Relaxed structures: NaLiZnTe2

In NaLiZnTe2, every Na atom was replaced by K, Rb, Ag or Cs. Each began in the structure of NaLiZnTe2, and the atoms and the lattice relaxed within its symmetry.

NaLiZnTe2 (P3m1), relaxed in optB86b-vdW (VASP):
{"group": "P3m1", "cell": {"a": 4.466, "c": 7.56}, "sites": [["Li", "1b", "1/3", "2/3", 0.3347], ["Na", "1a", 0, 0, 0.9943], ["Te", "1b", "1/3", "2/3", 0.7127], ["Te", "1c", "2/3", "1/3", 0.2279], ["Zn", "1c", "2/3", "1/3", 0.5765]]}

KLiZnTe2 (P3m1), relaxed in PBEsol (our DFT code):
{"group": "P3m1", "cell": {"a": 4.471, "c": 8.237}, "sites": [["K", "1a", 0, 0, 0.9862], ["Li", "1b", "1/3", "2/3", 0.3456], ["Te", "1b", "1/3", "2/3", 0.6889], ["Te", "1c", "2/3", "1/3", 0.2551], ["Zn", "1c", "2/3", "1/3", 0.5704]]}

KLiZnTe2 (P3m1), relaxed in optB86b-vdW (VASP):
{"group": "P3m1", "cell": {"a": 4.523, "c": 8.239}, "sites": [["K", "1a", 0, 0, 0.9847], ["Li", "1b", "1/3", "2/3", 0.3441], ["Te", "1b", "1/3", "2/3", 0.6925], ["Te", "1c", "2/3", "1/3", 0.2532], ["Zn", "1c", "2/3", "1/3", 0.5717]]}

RbLiZnTe2 (P3m1), relaxed in PBEsol (our DFT code):
{"group": "P3m1", "cell": {"a": 4.493, "c": 8.547}, "sites": [["Li", "1b", "1/3", "2/3", 0.3497], ["Rb", "1a", 0, 0, 0.9842], ["Te", "1b", "1/3", "2/3", 0.6806], ["Te", "1c", "2/3", "1/3", 0.2639], ["Zn", "1c", "2/3", "1/3", 0.5678]]}

RbLiZnTe2 (P3m1), relaxed in optB86b-vdW (VASP):
{"group": "P3m1", "cell": {"a": 4.542, "c": 8.578}, "sites": [["Li", "1b", "1/3", "2/3", 0.3486], ["Rb", "1a", 0, 0, 0.983], ["Te", "1b", "1/3", "2/3", 0.6833], ["Te", "1c", "2/3", "1/3", 0.2627], ["Zn", "1c", "2/3", "1/3", 0.5685]]}

AgLiZnTe2 (P3m1), unstable to distortion according to a learned potential, relaxed in PBEsol (our DFT code):
{"group": "P3m1", "cell": {"a": 4.441, "c": 6.941}, "sites": [["Ag", "1a", 0, 0, 0.0427], ["Li", "1b", "1/3", "2/3", 0.3168], ["Te", "1b", "1/3", "2/3", 0.7163], ["Te", "1c", "2/3", "1/3", 0.1913], ["Zn", "1c", "2/3", "1/3", 0.5791]]}

AgLiZnTe2 (P3m1), unstable to distortion according to a learned potential, relaxed in optB86b-vdW (VASP):
{"group": "P3m1", "cell": {"a": 4.472, "c": 7.041}, "sites": [["Ag", "1a", 0, 0, 0.0317], ["Li", "1b", "1/3", "2/3", 0.3197], ["Te", "1b", "1/3", "2/3", 0.7196], ["Te", "1c", "2/3", "1/3", 0.1951], ["Zn", "1c", "2/3", "1/3", 0.5801]]}

CsLiZnTe2 (P3m1), relaxed in PBEsol (our DFT code):
{"group": "P3m1", "cell": {"a": 4.511, "c": 8.913}, "sites": [["Cs", "1a", 0, 0, 0.983], ["Li", "1b", "1/3", "2/3", 0.3545], ["Te", "1b", "1/3", "2/3", 0.6714], ["Te", "1c", "2/3", "1/3", 0.2728], ["Zn", "1c", "2/3", "1/3", 0.5645]]}

CsLiZnTe2 (P3m1), relaxed in optB86b-vdW (VASP):
{"group": "P3m1", "cell": {"a": 4.557, "c": 8.982}, "sites": [["Cs", "1a", 0, 0, 0.9821], ["Li", "1b", "1/3", "2/3", 0.3539], ["Te", "1b", "1/3", "2/3", 0.6731], ["Te", "1c", "2/3", "1/3", 0.2725], ["Zn", "1c", "2/3", "1/3", 0.5647]]}

AgLiZnTe2 (P3m1), held on the lattice of NaLiZnTe2, relaxed in r2SCAN (our DFT code):
{"group": "P3m1", "cell": {"a": 4.463, "c": 7.61}, "sites": [["Ag", "1a", 0, 0, 0.0677], ["Li", "1b", "1/3", "2/3", 0.321], ["Te", "1b", "1/3", "2/3", 0.6873], ["Te", "1c", "2/3", "1/3", 0.2018], ["Zn", "1c", "2/3", "1/3", 0.5685]]}

AgLiZnTe2 (P3m1), held on the lattice of NaLiZnTe2, relaxed in PBEsol (our DFT code):
{"group": "P3m1", "cell": {"a": 4.419, "c": 7.556}, "sites": [["Ag", "1a", 0, 0, 0.0799], ["Li", "1b", "1/3", "2/3", 0.3209], ["Te", "1b", "1/3", "2/3", 0.6857], ["Te", "1c", "2/3", "1/3", 0.195], ["Zn", "1c", "2/3", "1/3", 0.5647]]}

AgLiZnTe2 (P3m1), held on the lattice of NaLiZnTe2, relaxed in optB86b-vdW (VASP):
{"group": "P3m1", "cell": {"a": 4.466, "c": 7.558}, "sites": [["Ag", "1a", 0, 0, 0.0603], ["Li", "1b", "1/3", "2/3", 0.323], ["Te", "1b", "1/3", "2/3", 0.6962], ["Te", "1c", "2/3", "1/3", 0.1971], ["Zn", "1c", "2/3", "1/3", 0.5696]]}
